Relaxed structures from a DFT study of gaseous InF2(OH); name: difluoro(hydroxo)indium

They can include metastable forms and fragments. An ion may have rearranged or come apart. Learned potentials proposed many of the starting structures.

The neutral form of InF2(OH) (2 F, 1 H, 1 In and 1 O atoms, singlet), relaxed in ωB97X-D3(BJ):
5
pbc="F F F"
In 0.336 -0.234 -0.25
F 1.039 -1.956 -0.75
F 1.269 1.297 -0.983
O -1.213 -0.017 0.918
H -1.431 0.909 1.065

The cation of InF2(OH) (2 F, 1 H, 1 In and 1 O atoms, charge +1, doublet), relaxed in ωB97X-D3(BJ):
5
pbc="F F F"
In 0.734 -0.194 -0.586
F 0.628 -2.051 -0.474
F 1.244 1.568 -0.922
O -1.21 0.268 0.513
H -1.396 0.41 1.469

The anion of InF2(OH) (2 F, 1 H, 1 In and 1 O atoms, charge -1, doublet), relaxed in ωB97X-D3(BJ):
5
pbc="F F F"
In 0.748 -0.303 0.284
F 0.856 -1.87 -1.004
F 1.049 1.389 -0.819
O -1.205 -0.054 0.901
H -1.447 0.839 0.638
